Relaxed structures from a DFT study of the aqueous oxidation of the Si-B bond of Si(OH)3-BH3⁻ (a cluster model of boron-doped silicon) by H2O2; 3 further explicit waters, one-step oxidation

They can include metastable forms and fragments. Learned potentials proposed many of the starting structures.

The reactants' complex (1 B, 14 H, 8 O and 1 Si atoms, charge -1, singlet), relaxed in B3LYP-D4 in a continuum of water:
24
pbc="F F F"
O 1.109 -1.673 -0.548
Si -0.556 -1.489 -0.853
O -0.722 -0.061 -1.687
O -1.093 -1.087 0.709
B -1.428 -3.042 -1.705
O 0.416 2.398 -1.124
O 1.841 2.499 -0.93
O -0.501 3.24 1.237
O 0.04 0.798 2.29
O 2.308 0.454 0.701
H 1.624 -2.056 -1.274
H -0.241 0.751 -1.406
H -1.341 -1.842 1.263
H -0.856 -3.284 -2.774
H -1.325 -4.014 -0.947
H -2.62 -2.788 -1.911
H -1.455 3.413 1.238
H 2.044 1.711 -0.338
H -0.39 2.381 1.716
H 0.04 2.774 -0.274
H -0.071 0.554 3.221
H -0.42 0.094 1.762
H 1.636 0.612 1.401
H 1.962 -0.345 0.234

The products' complex (1 B, 14 H, 8 O and 1 Si atoms, charge -1, singlet), relaxed in B3LYP-D4 in a continuum of water:
24
pbc="F F F"
O -0.049 -0.615 -3.337
Si -0.219 -0.51 -1.699
O -1.602 0.316 -1.371
O -0.344 -2.074 -1.242
B 1.503 1.63 -1.168
O 1.055 0.187 -0.982
O -0.586 -0.373 2.44
O -1.2 1.82 0.858
O -1.682 -2.48 1.073
O 1.873 -0.704 1.395
H 0.168 0.205 -3.804
H -1.565 0.892 -0.564
H -2.629 -2.315 0.945
H 2.736 1.667 -1.299
H 0.956 2.132 -2.162
H 1.201 2.305 -0.16
H 1.617 -0.381 0.486
H -0.595 -0.351 3.409
H -1.02 1.102 1.51
H -0.31 2.095 0.554
H -1.365 -1.732 1.637
H -0.843 -2.254 -0.403
H 2.535 -0.072 1.712
H 0.366 -0.491 2.173
